Computed properties of Zr2Cd3 (P4/nmm)

This crystal was built from Ti2Au3 (P4/nmm; itself a constructed crystal) by replacing Ti by Zr, then replacing Au by Cd.

Our DFT code relaxed the cell in r2SCAN, with our DFT code's soft PAW datasets, plane waves to 500 eV, Gaussian smearing of 0.1 eV. A copy was also relaxed with the hybrid HSE06 (our DFT code).

Computing times, on virtual CPUs of a shared Intel Xeon server
Method | k-points | One run
r2SCAN (our DFT code) | 9×9×2 | 2.4 min on 1 CPU
MS-PBEl (VASP) | 9×9×2 | not given
r2SCAN+SOC (our DFT code) | 9×9×2 | 2.3 min on 2 CPUs
HSE06 (our DFT code) | 9×9×2 | 82 s on 8 CPUs
HSE12s (our DFT code) | 9×9×2 | 1.9 min on 8 CPUs
One run is the wall time to compute the 10-atom cell from scratch, at fixed geometry with those k-points, plus any analysis of its bands, orbitals and charges, which differs between methods.

The cell's proportions changed by 59% as it relaxed. HSE06 tends to make a metal's bands too wide and its moments too large, so a GGA is often nearer to measurement. The density of states is a broadened average over interpolated bands, and can be 20% or more from the value at the Fermi level itself.

Property | Method and value
Formation energy (eV/atom) | r2SCAN gives −0.143, HSE06 gives −0.135
Volume per atom (Å³) | r2SCAN gives 21.45, HSE06 gives 21.63
Density of states at E_F (states/eV per atom) | r2SCAN gives 0.66, HSE06 gives 0.55

It has no band gap in r2SCAN, and the states at the Fermi level are mainly Zr d. It has none in HSE06 or HSE12s either. With 12×12×3 k-points in place of 9×9×2, r2SCAN gives a density of states at E_F of 0.59 states/eV per atom.

At 0 K, r2SCAN finds no imaginary vibration at the zone centre.

The crystal is tetragonal (P4/nmm). Its primitive cell in JSON:
{"lattice_angstrom": [[3.1797, 0.0, 0.0], [0.0, 3.1797, 0.0], [0.0, 0.0, 21.2104]], "species": ["Zr", "Zr", "Zr", "Zr", "Cd", "Cd", "Cd", "Cd", "Cd", "Cd"], "fractional": [[0.5, 0.0, 0.0528], [0.0, 0.5, 0.9472], [0.5, 0.0, 0.6479], [0.0, 0.5, 0.3521], [0.5, 0.0, 0.2526], [0.0, 0.5, 0.7474], [0.5, 0.0, 0.4527], [0.0, 0.5, 0.5473], [0.5, 0.0, 0.8421], [0.0, 0.5, 0.1579]]}